Relaxed point defects in MgHg4Te5 (I-4m2)

Each is one defect in a periodic cell, named by the atoms that it adds and removes. Nearby atoms may have rearranged, and its site needn't be the most stable one. Unless it was free, the lattice is the bulk crystal's, which may come from another functional.

One Te vacancy (Hg24Mg6Te29), relaxed in r2SCAN+rVV10:
59
Lattice="9.2234 -4.6117 0 0 13.835 0 11.5292 -11.5292 16.2004" pbc="T T T"
Mg 0.027 4.625 0.001
Mg 4.601 4.625 0.007
Mg 9.251 4.609 0.043
Mg 0.021 13.821 0.005
Te 4.608 -2.307 1.575
Te 9.245 -2.305 1.565
Te 4.568 2.312 1.589
Te 9.241 2.293 1.615
Te 4.61 6.922 1.609
Te 9.233 6.926 1.621
Hg 6.932 -2.341 3.172
Hg 6.888 2.341 3.203
Hg 11.536 -6.842 3.267
Hg 11.469 -2.275 3.286
Hg 11.531 2.282 3.292
Hg 6.905 6.952 3.256
Te 6.932 -4.578 4.917
Te 11.71 -4.567 4.935
Te 6.937 -0.009 4.854
Te 11.694 -0.011 4.947
Te 7.006 4.617 4.894
Te 11.549 4.638 4.88
Hg 9.342 -5.038 6.26
Hg 9.311 0.452 6.254
Hg 13.824 4.534 6.558
Hg 9.312 4.59 6.617
Hg 4.885 0.207 6.748
Hg 4.906 4.407 6.699
Hg 9.076 -2.284 8.022
Te 13.838 -6.914 8.104
Te 13.743 2.247 8.147
Te 9.23 -6.934 8.263
Te 9.18 2.317 8.288
Te 13.456 -2.293 8.369
Hg 15.898 -2.334 9.709
Hg 15.995 2.35 9.784
Hg 11.61 -6.761 9.935
Hg 11.553 2.202 10.048
Hg 15.763 -6.902 10.098
Te 11.558 -4.281 11.149
Te 11.519 -0.318 11.155
Te 11.591 -9.184 11.404
Te 16.14 -0.007 11.367
Te 16.288 -9.248 11.471
Te 16.253 -4.552 11.458
Hg 13.756 -4.562 12.853
Hg 13.713 -0.034 12.869
Hg 9.239 -9.21 12.971
Hg 13.931 -9.213 13.05
Hg 9.592 -4.621 13.05
Hg 9.541 0.014 13.05
Te 13.828 -11.581 14.606
Te 13.839 -6.846 14.611
Te 13.826 -2.303 14.634
Te 18.459 -11.523 14.66
Te 18.467 -6.917 14.693
Te 18.458 -2.294 14.655
Mg 16.122 -11.518 16.195
Mg 16.122 -2.322 16.193

Sb in place of one Te atom (Hg20Mg5SbTe24, charge +1), loosely relaxed in r2SCAN+rVV10:
50
Lattice="9.2234 4.6117 0 4.6117 -9.2234 0 2.3058 2.3058 -16.2004" pbc="T T T"
Mg 11.527 -2.381 -16.16
Mg 6.878 2.302 -16.183
Te 6.88 -0.092 -14.696
Te 11.401 4.563 -14.72
Te 7.006 -4.682 -14.629
Te 11.563 -0.086 -14.57
Te 11.471 -4.652 -14.549
Hg 4.486 -0.187 -13.171
Hg 9.173 0.387 -13.218
Hg 13.987 -0.272 -13.008
Hg 9.185 4.577 -12.921
Hg 9.243 -4.508 -12.768
Te 4.395 -2.435 -11.498
Te 4.714 2.114 -11.525
Te 13.829 -2.397 -11.228
Te 9.176 2.265 -11.227
Sb 8.786 -2.691 -10.803
Hg 6.385 -1.404 -9.964
Hg 7.116 -6.817 -9.857
Hg 11.322 -2.458 -9.885
Hg 6.756 2.427 -9.665
Hg 11.509 2.46 -9.61
Te 7.402 -4.219 -8.741
Te 11.614 -0.017 -8.25
Te 2.375 0.165 -8.099
Te 11.785 -4.574 -8.038
Te 6.95 0.215 -7.88
Hg 9.336 -4.662 -6.694
Hg 9.447 -0.072 -6.473
Hg 4.561 0.006 -6.373
Hg 9.424 4.501 -6.324
Hg 4.185 -4.567 -6.189
Te 9.225 -2.389 -4.922
Te 4.588 2.403 -4.892
Te 4.671 -6.935 -4.825
Te 4.671 -2.269 -4.758
Te 9.277 2.211 -4.782
Hg 11.496 -2.352 -3.275
Hg 6.886 2.344 -3.254
Hg 6.963 -6.839 -3.174
Hg 7.038 -2.282 -3.154
Hg 2.334 -2.329 -3.105
Te 11.502 -4.612 -1.565
Te 11.52 -0.073 -1.562
Te 2.301 0.029 -1.584
Te 6.882 0.035 -1.561
Te 6.93 -4.585 -1.522
Mg 4.604 -4.728 -0.023
Mg 9.202 -0.09 -0.014
Mg 9.211 4.592 -0.037

Sb in place of one Te atom (Hg20Mg5SbTe24, charge +3), relaxed in r2SCAN+rVV10:
50
Lattice="9.2234 4.6117 0 4.6117 -9.2234 0 2.3058 2.3058 -16.2004" pbc="T T T"
Mg 6.968 -2.428 -16.182
Te 6.901 -0.042 -14.737
Te 11.565 -0.044 -14.672
Te 11.437 4.544 -14.72
Te 6.981 -4.695 -14.583
Te 11.47 -4.643 -14.613
Hg 9.217 0.488 -13.334
Hg 4.562 -0.023 -13.223
Hg 13.894 -0.139 -13.038
Hg 9.187 4.56 -13.025
Hg 9.275 -4.75 -12.877
Te 4.398 -2.346 -11.532
Te 13.758 -2.379 -11.36
Te 4.555 2.065 -11.379
Te 9.14 2.313 -11.284
Te 8.966 -2.838 -10.798
Hg 6.834 -6.727 -9.786
Hg 11.567 -2.578 -9.652
Hg 6.774 2.312 -9.745
Hg 11.477 2.456 -9.71
Hg 6.182 -1.872 -9.58
Sb 7.531 -4.264 -8.743
Te 11.511 -0.022 -8.27
Te 2.338 0.15 -8.128
Te 11.693 -4.777 -7.924
Te 6.961 0.112 -7.921
Hg 9.2 -4.47 -6.554
Hg 9.399 -0.019 -6.4
Hg 4.551 0.097 -6.408
Hg 9.416 4.549 -6.346
Hg 4.095 -4.537 -6.213
Te 4.686 -6.888 -4.855
Te 4.615 2.452 -4.888
Te 9.311 -2.297 -4.79
Te 4.692 -2.228 -4.828
Te 9.331 2.271 -4.761
Hg 6.94 2.353 -3.266
Hg 6.996 -6.844 -3.203
Hg 7.005 -2.276 -3.16
Hg 11.643 -2.329 -3.16
Hg 2.427 -2.297 -3.11
Te 6.921 -4.578 -1.56
Te 11.516 -4.621 -1.56
Te 2.285 0.059 -1.601
Te 6.902 0.061 -1.601
Te 11.598 -0.015 -1.548
Mg 9.241 -0.059 -0.093
Mg 4.582 0.012 -0.057
Mg 9.206 -4.671 -0.009
Mg 9.225 4.583 -0.021

Sb in place of one Te atom (Hg20Mg5SbTe24, charge +2, atomic moments summing to 0.6 μB), relaxed in r2SCAN+rVV10:
50
Lattice="9.2234 4.6117 0 4.6117 -9.2234 0 2.3058 2.3058 -16.2004" pbc="T T T"
Mg 6.949 -2.422 -16.19
Mg 11.524 -2.36 -16.198
Te 6.932 -0.05 -14.739
Te 11.593 -0.047 -14.655
Te 11.463 4.554 -14.743
Te 7.006 -4.677 -14.585
Te 11.487 -4.642 -14.607
Hg 9.245 0.45 -13.299
Hg 4.59 -0.069 -13.227
Hg 13.936 -0.2 -13.013
Hg 9.229 4.497 -13.035
Hg 9.308 -4.749 -12.848
Te 4.37 -2.364 -11.541
Te 13.767 -2.438 -11.359
Te 4.54 2.064 -11.405
Te 9.108 2.287 -11.268
Te 8.912 -2.795 -10.835
Hg 6.843 -6.669 -9.773
Hg 11.495 -2.599 -9.735
Hg 6.705 2.372 -9.727
Hg 11.438 2.474 -9.693
Hg 6.07 -1.805 -9.517
Sb 7.456 -4.189 -8.762
Te 11.538 -0.03 -8.3
Te 2.372 0.175 -8.137
Te 11.699 -4.727 -7.939
Te 6.972 0.169 -7.913
Hg 9.177 -4.486 -6.629
Hg 9.452 -0.062 -6.413
Hg 4.576 0.122 -6.373
Hg 9.457 4.526 -6.357
Hg 4.12 -4.542 -6.231
Te 4.701 -6.901 -4.861
Te 4.611 2.481 -4.876
Te 9.304 -2.33 -4.8
Te 4.692 -2.234 -4.824
Te 9.328 2.25 -4.777
Hg 6.939 2.359 -3.265
Hg 6.994 -6.847 -3.173
Hg 11.644 -2.334 -3.193
Hg 2.421 -2.318 -3.116
Hg 7.017 -2.271 -3.149
Te 2.294 0.039 -1.587
Te 6.892 0.062 -1.587
Te 6.926 -4.577 -1.533
Te 11.528 -4.614 -1.549
Te 11.579 -0.036 -1.541
Mg 9.226 -0.066 -0.08
Mg 4.581 0.012 -0.034
Mg 9.227 4.609 -0.018

Sb in place of one Te atom (Hg40Mg10SbTe49, charge -1), relaxed in r2SCAN+rVV10:
100
Lattice="13.835 -4.6117 0 -4.6117 -13.835 0 2.3058 2.3058 -16.2004" pbc="T T T"
Mg -2.299 -11.521 -16.197
Mg 6.925 -11.528 -16.198
Mg 11.53 -2.305 -16.196
Te 6.919 -13.834 -14.653
Te 2.298 -9.215 -14.651
Te 6.906 -9.215 -14.662
Te 11.526 -9.219 -14.658
Te 2.309 -4.602 -14.664
Te 6.916 -4.606 -14.654
Te 11.521 -4.618 -14.663
Te 2.304 0.004 -14.656
Te 6.926 0.002 -14.662
Te 11.527 -13.83 -14.642
Hg 4.614 -13.841 -12.998
Hg 9.216 -13.845 -12.975
Hg 0 -9.228 -12.971
Hg 4.606 -9.234 -12.997
Hg 9.212 -9.241 -13.003
Hg 0.003 -4.627 -12.999
Hg 4.609 -4.617 -12.999
Hg 9.224 -4.623 -12.998
Hg 13.826 -4.616 -13
Hg 4.618 0.004 -13.003
Te 9.235 -16.164 -11.374
Te -0.015 -11.55 -11.372
Te 4.613 -11.537 -11.366
Te 9.235 -11.523 -11.373
Te -0.018 -6.909 -11.37
Te 4.611 -6.923 -11.37
Te 9.226 -6.926 -11.372
Te 13.836 -6.926 -11.376
Te 4.611 -2.312 -11.374
Te 9.226 -2.314 -11.369
Hg 6.93 -11.552 -9.739
Hg 11.519 -11.636 -9.654
Hg 2.29 -11.513 -9.744
Hg -2.309 -11.418 -9.655
Hg 2.286 -6.936 -9.742
Hg 6.917 -6.925 -9.733
Hg 11.532 -6.913 -9.723
Hg 2.304 -2.311 -9.723
Hg 6.918 -2.298 -9.733
Hg 11.545 -2.286 -9.738
Te 2.289 -13.828 -8.103
Te 6.912 -13.836 -8.081
Sb -2.301 -9.224 -8.097
Te 2.321 -9.228 -8.088
Te 6.939 -9.235 -8.106
Te 11.533 -9.22 -8.12
Te 2.298 -4.631 -8.101
Te 6.918 -4.613 -8.101
Te 11.538 -4.596 -8.099
Te 2.307 -0.004 -8.122
Hg 9.331 -13.862 -6.544
Hg -0.021 -13.823 -6.461
Hg 4.606 -13.843 -6.477
Hg 9.246 -9.254 -6.462
Hg -0.093 -9.224 -6.55
Hg 4.623 -9.234 -6.476
Hg -0.019 -4.636 -6.46
Hg 4.604 -4.619 -6.466
Hg 9.231 -4.624 -6.465
Hg 13.856 -4.611 -6.463
Te 9.202 -16.142 -4.828
Te 9.203 -11.555 -4.837
Te 0.01 -11.516 -4.835
Te 4.606 -11.537 -4.83
Te 0.01 -6.937 -4.83
Te 4.606 -6.926 -4.831
Te 9.218 -6.931 -4.835
Te -0.006 -2.315 -4.837
Te 4.603 -2.308 -4.836
Te 9.214 -2.313 -4.831
Hg 6.916 -16.161 -3.197
Hg -2.307 -11.54 -3.228
Hg 2.293 -11.542 -3.203
Hg 6.918 -11.533 -3.205
Hg 11.518 -11.537 -3.231
Hg 2.29 -6.913 -3.195
Hg 6.911 -6.926 -3.203
Hg 11.524 -6.93 -3.202
Hg 2.295 -2.31 -3.202
Hg 6.908 -2.312 -3.202
Te -2.302 -13.838 -1.551
Te -2.303 -9.232 -1.561
Te 2.31 -9.229 -1.552
Te 11.531 -9.239 -1.555
Te 6.922 -4.62 -1.552
Te 2.313 -13.847 -1.543
Te 6.919 -13.845 -1.548
Te 6.912 -9.228 -1.546
Te 2.315 -4.607 -1.54
Te 11.528 -4.631 -1.539
Mg 0.004 -13.827 0.001
Mg 9.231 -13.836 -0.002
Mg 0.001 -9.219 -0.005
Mg 4.61 -9.216 -0.001
Mg 9.226 -9.226 -0.008
Mg 0.002 -4.602 -0.005
Mg 4.621 -4.607 0

Sb in place of one Te atom (Hg40Mg10SbTe49, atomic moments summing to 0.7 μB), relaxed in r2SCAN+rVV10:
100
Lattice="13.835 -4.6117 0 -4.6117 -13.835 0 2.3058 2.3058 -16.2004" pbc="T T T"
Mg -2.298 -11.508 -16.193
Te 6.923 -13.834 -14.651
Te 2.296 -9.216 -14.653
Te 6.902 -9.211 -14.669
Te 11.528 -9.219 -14.67
Te 2.315 -4.609 -14.677
Te 6.917 -4.607 -14.659
Te 11.512 -4.617 -14.68
Te 2.305 0.003 -14.666
Te 6.928 0.003 -14.666
Te 11.528 -13.823 -14.631
Hg 4.615 -13.849 -12.996
Hg 9.212 -13.849 -12.959
Hg 0.007 -9.235 -12.962
Hg 4.604 -9.241 -12.998
Hg 9.209 -9.223 -13.024
Hg 0.009 -4.624 -13.02
Hg 4.609 -4.633 -13.002
Hg 9.224 -4.624 -12.999
Hg 13.814 -4.639 -13.026
Hg 4.621 -0.024 -13.018
Te 9.236 -16.179 -11.385
Te -0.024 -11.564 -11.377
Te 4.608 -11.542 -11.367
Te 9.239 -11.513 -11.382
Te -0.022 -6.911 -11.372
Te 4.608 -6.936 -11.367
Te 9.226 -6.924 -11.372
Te 13.832 -6.934 -11.381
Te 4.606 -2.329 -11.376
Te 9.223 -2.317 -11.368
Hg 6.936 -11.558 -9.755
Hg 2.277 -11.504 -9.753
Hg 11.549 -2.27 -9.753
Hg 11.512 -11.64 -9.654
Hg -2.323 -11.424 -9.659
Hg 2.279 -6.96 -9.745
Hg 6.916 -6.931 -9.733
Hg 11.53 -6.885 -9.72
Hg 2.296 -2.349 -9.722
Hg 6.91 -2.304 -9.733
Te 2.283 -13.828 -8.118
Te 6.919 -13.832 -8.089
Sb 11.519 -13.84 -8.096
Te 2.3 -9.239 -8.085
Te 6.947 -9.242 -8.116
Te 11.535 -9.219 -8.14
Te 2.292 -4.655 -8.102
Te 6.923 -4.621 -8.11
Te 11.553 -4.578 -8.106
Te 2.313 -0.018 -8.142
Hg -0.039 -13.828 -6.462
Hg 4.58 -13.846 -6.482
Hg 9.299 -13.844 -6.516
Hg -0.121 -9.235 -6.529
Hg 4.634 -9.235 -6.493
Hg 9.265 -9.247 -6.471
Hg -0.04 -4.645 -6.461
Hg 4.603 -4.63 -6.48
Hg 9.24 -4.625 -6.483
Hg 13.876 -4.609 -6.466
Te 9.205 -11.545 -4.85
Te 9.219 -6.929 -4.855
Te -0.009 -2.317 -4.855
Te 4.599 -2.319 -4.855
Te 9.204 -16.139 -4.845
Te 0.02 -11.528 -4.845
Te 4.605 -11.54 -4.849
Te 0.02 -6.944 -4.842
Te 4.606 -6.935 -4.849
Te 9.211 -2.316 -4.85
Hg 11.524 -11.537 -3.253
Hg 6.892 -16.17 -3.198
Hg -2.31 -11.557 -3.245
Hg 2.298 -11.559 -3.188
Hg 6.894 -11.539 -3.201
Hg 2.3 -6.912 -3.189
Hg 6.907 -6.932 -3.22
Hg 11.518 -6.937 -3.216
Hg 2.285 -2.319 -3.216
Hg 6.891 -2.323 -3.212
Te 6.925 -13.852 -1.562
Te -2.307 -13.846 -1.568
Te -2.305 -9.239 -1.592
Te 2.306 -9.236 -1.562
Te 6.914 -9.232 -1.564
Te 11.534 -9.244 -1.574
Te 6.925 -4.629 -1.567
Te 11.536 -4.633 -1.554
Te 2.313 -13.862 -1.549
Te 2.319 -4.609 -1.549
Mg -0.007 -13.825 -0.007
Mg 4.622 -13.837 0.001
Mg 9.24 -13.842 -0.009
Mg -0.014 -9.224 -0.021
Mg 4.606 -9.211 -0.011
Mg 9.228 -9.228 -0.023
Mg 0 -4.602 -0.015
Mg 4.624 -4.608 -0.005
Mg 9.226 -4.604 -0.005

One interstitial H atom (HHg20Mg5Te25, charge +1), loosely relaxed in r2SCAN+rVV10:
51
Lattice="9.2234 4.6117 0 4.6117 -9.2234 0 2.3058 2.3058 -16.2004" pbc="T T T"
Mg 11.537 2.308 -16.197
Te 6.915 -4.611 -14.684
Te 11.527 -4.611 -14.671
Te 6.941 -0.003 -14.678
Te 11.534 0 -14.658
Te 11.521 4.611 -14.65
Hg 9.205 -4.568 -13.065
Hg 4.635 -0.022 -13.073
Hg 13.854 0.023 -13.055
Hg 9.231 0.003 -13.028
Hg 9.205 4.593 -13.035
Te 4.572 -2.301 -11.396
Te 9.256 -2.303 -11.389
Te 13.782 -2.295 -11.411
Te 4.693 2.315 -11.445
Te 9.223 2.302 -11.382
Hg 2.337 1.739 -10.142
Hg 6.907 -2.19 -9.885
Hg 11.519 -2.299 -9.697
Hg 6.947 2.283 -9.726
Hg 11.507 2.291 -9.737
H 6.855 -5.682 -8.836
Te 11.525 -4.62 -8.119
Te 6.931 0.001 -8.097
Te 11.51 0.004 -8.093
Te 2.302 -0.051 -8.04
Te 6.914 -4.282 -7.869
Hg 4.656 -0.013 -6.457
Hg 9.22 -0.002 -6.434
Hg 9.163 4.61 -6.441
Hg 9.363 -4.654 -6.334
Hg 4.469 -4.602 -6.338
Te 4.605 -6.932 -4.808
Te 4.589 -2.276 -4.78
Te 9.226 -2.296 -4.803
Te 4.605 2.261 -4.793
Te 9.222 2.308 -4.824
Hg 6.899 -6.909 -3.163
Hg 2.272 -2.293 -3.154
Hg 6.914 -2.304 -3.175
Hg 11.524 -2.304 -3.165
Hg 6.927 2.301 -3.18
Te 6.932 -4.607 -1.541
Te 11.534 -4.618 -1.546
Te 2.307 0.01 -1.527
Te 6.933 0.001 -1.541
Te 11.53 0.003 -1.538
Mg 4.62 -4.606 -0.023
Mg 9.237 -4.606 -0.005
Mg 4.625 0.004 -0.013
Mg 9.222 4.599 -0.006

One interstitial H atom (HHg20Mg5Te25, atomic moments summing to 0.6 μB), loosely relaxed in r2SCAN+rVV10:
51
Lattice="9.2234 4.6117 0 4.6117 -9.2234 0 2.3058 2.3058 -16.2004" pbc="T T T"
Te 11.555 -4.566 -14.687
Te 6.95 -0.036 -14.686
Te 11.603 0.014 -14.659
Te 11.622 4.626 -14.654
Te 6.961 -4.62 -14.645
Hg 9.315 -0.198 -13.081
Hg 9.317 4.772 -13.08
Hg 9.288 -4.663 -12.997
Hg 4.712 -0.007 -12.965
Hg 13.922 0.021 -12.984
H 7.415 2.298 -12.631
Te 8.819 2.303 -11.633
Te 4.551 -2.302 -11.365
Te 9.215 -2.362 -11.335
Te 13.81 -2.276 -11.343
Te 4.568 2.292 -11.321
Hg 11.295 2.336 -9.855
Hg 6.856 -2.263 -9.778
Hg 6.883 -6.874 -9.698
Hg 11.517 -2.296 -9.703
Hg 6.789 2.315 -9.521
Te 6.895 -4.563 -8.1
Te 2.289 0.011 -8.125
Te 11.513 0.032 -8.133
Te 11.55 -4.566 -8.031
Te 6.935 -0.041 -8.043
Hg 4.579 -4.638 -6.489
Hg 9.188 -4.621 -6.464
Hg 4.572 -0.006 -6.472
Hg 9.281 -0.028 -6.443
Hg 9.286 4.611 -6.429
Te 4.582 -2.319 -4.859
Te 4.602 -6.916 -4.83
Te 9.185 -2.314 -4.825
Te 4.587 2.301 -4.842
Te 9.212 2.29 -4.838
Hg 6.904 -6.916 -3.207
Hg 2.293 -2.305 -3.213
Hg 6.865 -2.288 -3.222
Hg 11.501 -2.314 -3.233
Hg 6.901 2.315 -3.233
Te 6.896 -4.598 -1.585
Te 11.537 -4.613 -1.58
Te 2.324 -0.004 -1.573
Te 6.912 0.012 -1.575
Te 11.506 -0.007 -1.585
Mg 9.212 -4.578 -0.051
Mg 4.585 -4.64 -0.037
Mg 0.012 0.005 -0.025
Mg 4.624 0.005 0
Mg 9.21 0.017 -0.014

One interstitial Ag atom (AgHg20Mg5Te25), relaxed in r2SCAN+rVV10 with the lattice free:
51
Lattice="9.275 4.6375 0 4.6375 -9.275 0 -20.8687 6.9562 -16.2264" pbc="T T T"
Te -16.206 4.641 -14.703
Te -11.592 4.634 -14.683
Te -6.979 4.628 -14.703
Te -11.689 0.008 -14.632
Te -11.496 9.261 -14.632
Hg -9.274 -0.003 -13.015
Hg -13.9 4.622 -13.037
Hg -9.284 4.646 -13.037
Hg -4.852 4.669 -12.866
Hg -9.058 9.237 -12.866
Te -9.287 -2.326 -11.418
Te -9.26 2.32 -11.418
Te -4.636 2.316 -11.356
Te -9.3 6.909 -11.349
Te -4.609 6.998 -11.349
Hg -6.955 6.953 -9.751
Hg -7.021 -2.312 -9.729
Hg -11.527 2.306 -9.729
Hg -6.978 2.266 -9.74
Hg -2.294 2.365 -9.74
Te -6.943 -0.015 -8.091
Te -2.306 0.009 -8.144
Te 2.32 -0.003 -8.117
Te -6.967 4.623 -8.144
Te -2.329 4.646 -8.091
Hg -4.626 -4.575 -6.506
Hg -0.048 -4.617 -6.495
Hg -0.008 -0.069 -6.506
Hg -4.586 -0.026 -6.495
Hg 0.001 4.634 -6.484
Te 4.594 -2.295 -4.886
Te -4.636 2.316 -4.879
Te 0.046 2.289 -4.886
Te 0.006 -2.335 -4.817
Te 4.634 2.329 -4.817
Hg 2.355 -6.744 -3.369
Hg 6.923 -2.538 -3.369
Hg 2.332 -2.311 -3.198
Hg 2.308 2.305 -3.198
Hg 6.958 2.316 -3.22
Te 6.947 -0.099 -1.603
Te 2.32 -0.003 -1.552
Te 6.968 4.731 -1.603
Te 6.964 -4.664 -1.532
Te 2.314 -4.617 -1.532
Mg 4.639 -4.641 -0.004
Mg 9.297 -4.634 -0.002
Mg 0.008 -0.024 -0.006
Mg 4.632 0.017 -0.006
Mg 9.256 -0.01 -0.002
Ag 6.958 2.316 -0.004

One interstitial O atom (Hg32Mg8OTe40), relaxed in r2SCAN+rVV10 with the lattice free:
81
Lattice="-9.2064 -0.0392 -0.0028 -0.0394 -9.1698 -0.0034 0.0092 0.0133 32.5579" pbc="T T T"
Mg -4.691 -4.632 0.036
O -0.218 -2.295 0.411
Te -0.048 -6.97 1.254
Te -4.135 -2.308 1.548
Te -4.735 -6.91 1.614
Te -8.746 -2.842 2.279
Hg -2.232 -6.686 2.925
Hg -7.198 -6.709 3.13
Hg -6.219 -1.665 3.183
Hg -2 -2.31 3.638
Te -7.077 -4.393 4.737
Te -2.34 -8.994 4.811
Te -6.926 -8.912 4.991
Te -2.44 -4.731 4.958
Hg -0.049 -4.799 6.479
Hg -4.886 -4.647 6.481
Hg -0.087 -0.203 6.473
Hg -4.54 -9.095 6.562
Te -0.037 -2.43 8.13
Te -4.592 -2.297 8.078
Te -9.184 -7.057 8.153
Te -4.666 -6.83 8.226
Hg -2.268 -6.719 9.731
Hg -6.896 -2.186 9.673
Hg -2.317 -2.244 9.794
Hg -6.963 -6.858 9.904
Te -2.398 -9.089 11.362
Te -6.959 -4.499 11.394
Te -6.984 -9.193 11.457
Te -2.34 -4.524 11.461
Hg -4.691 -4.628 13.043
Hg -0.104 -0.017 13.033
Hg -0.016 -4.56 13.077
Hg -4.608 -0.036 13.061
Te -4.661 -6.899 14.712
Te -0.045 -6.875 14.691
Te -4.628 -2.321 14.71
Te -0.037 -2.266 14.737
Mg -6.966 -6.893 16.279
Mg -2.343 -6.853 16.259
Mg -6.924 -2.282 16.277
Mg -2.345 -2.286 16.292
Te -2.368 -9.147 17.833
Te -6.946 -4.586 17.835
Te -6.958 -9.177 17.863
Te -2.347 -4.58 17.853
Hg -4.646 -9.136 19.513
Hg -4.653 -4.614 19.503
Hg -0.035 -4.529 19.495
Hg -0.034 -0.017 19.495
Te -0.052 -6.858 21.096
Te -4.609 -2.293 21.121
Te -4.687 -6.873 21.178
Te -0.077 -2.273 21.172
Hg -2.333 -6.848 22.73
Hg -6.922 -2.279 22.705
Hg -7.028 -6.903 22.807
Hg -2.383 -2.305 22.864
Te -2.347 -9.128 24.418
Te -6.946 -4.571 24.379
Te -6.947 -0.032 24.419
Te -2.322 -4.614 24.46
Hg -4.661 -9.08 26.017
Hg -4.668 -4.668 26.037
Hg -9.192 -4.525 26.074
Hg -0.025 -0.047 26.096
Te -4.639 -2.288 27.579
Te -9.168 -6.891 27.66
Te -4.751 -6.883 27.758
Te -0.09 -2.276 27.787
Hg -2.313 -6.834 29.14
Hg -6.872 -2.297 29.243
Hg -2.502 -2.285 29.39
Hg -7.041 -6.939 29.535
Te -2.349 -9.094 30.889
Te -2.437 -4.626 30.942
Te -6.957 -4.538 31.006
Te -6.89 -0.117 31.075
Mg -0.136 -4.173 32.402
Mg -4.561 -9.15 32.541
Mg -0.09 -0.419 32.487

One interstitial Zn atom (Hg32Mg8Te40Zn), relaxed in r2SCAN+rVV10 with the lattice free:
81
Lattice="-9.2234 0 0 0 -9.2511 -0.0049 0 0.0173 32.4406" pbc="T T T"
Mg -4.534 -4.555 0.016
Mg -0.073 -4.555 0.016
Te -9.084 -7.003 1.563
Te -4.746 -7.003 1.563
Hg -2.303 -4.783 1.702
Te -4.506 -2.217 1.708
Te -0.1 -2.217 1.708
Hg -2.303 -7.577 2.945
Hg -6.915 -2.252 3.163
Zn -2.303 -2.347 3.366
Hg -6.915 -6.947 3.451
Te -2.303 -4.62 4.799
Te -6.915 -4.539 4.876
Te -2.303 -0.213 4.947
Te -6.915 -0.034 4.953
Hg -4.556 -4.456 6.452
Hg -0.051 -4.456 6.452
Hg -9.2 -9.166 6.599
Hg -4.63 -9.166 6.599
Te -4.588 -6.81 8.101
Te -0.019 -6.81 8.101
Te -9.215 -2.249 8.195
Te -4.615 -2.249 8.195
Hg -6.915 -6.915 9.697
Hg -2.303 -6.926 9.769
Hg -6.915 -2.303 9.848
Hg -2.303 -2.307 9.818
Te -6.915 -9.187 11.381
Te -2.303 -9.214 11.403
Te -6.915 -4.634 11.405
Te -2.303 -4.616 11.418
Hg -9.212 -9.176 13.025
Hg -4.618 -9.176 13.025
Hg -9.216 -4.574 13.044
Hg -4.614 -4.574 13.044
Te -9.217 -6.887 14.688
Te -4.613 -6.887 14.688
Te -9.214 -2.252 14.661
Te -4.616 -2.252 14.661
Mg -2.303 -6.904 16.238
Mg -6.915 -2.272 16.232
Mg -2.303 -2.257 16.213
Mg -6.915 -6.891 16.253
Te -6.915 -9.215 17.787
Te -2.303 -9.214 17.787
Te -6.915 -4.574 17.797
Te -2.303 -4.573 17.759
Hg -9.218 -9.216 19.438
Hg -4.612 -9.216 19.438
Hg -4.591 -4.571 19.428
Hg -0.016 -4.571 19.428
Te -4.599 -6.89 21.043
Te -0.007 -6.89 21.043
Te -4.59 -2.273 21.069
Te -0.017 -2.273 21.069
Hg -2.303 -6.931 22.686
Hg -6.915 -6.842 22.654
Hg -6.915 -2.316 22.665
Hg -2.303 -2.245 22.742
Te -6.915 -9.201 24.229
Te -6.915 -4.585 24.335
Te -2.303 -4.604 24.31
Te -2.303 -9.197 24.365
Hg -9.151 -9.19 25.923
Hg -4.679 -9.19 25.923
Hg -4.589 -4.607 25.959
Hg -0.018 -4.607 25.959
Te -9.202 -2.262 27.54
Te -4.628 -2.262 27.54
Te -9.169 -6.91 27.592
Te -4.661 -6.91 27.592
Hg -2.303 -6.917 29.128
Hg -2.303 -2.198 29.133
Hg -6.915 -2.354 29.18
Hg -6.915 -6.88 29.326
Te -2.303 -4.555 30.692
Te -6.915 -0.036 30.847
Te -2.303 -9.19 30.856
Te -6.915 -4.564 30.967
Mg -9.205 -0.013 32.414
Mg -4.625 -0.013 32.414
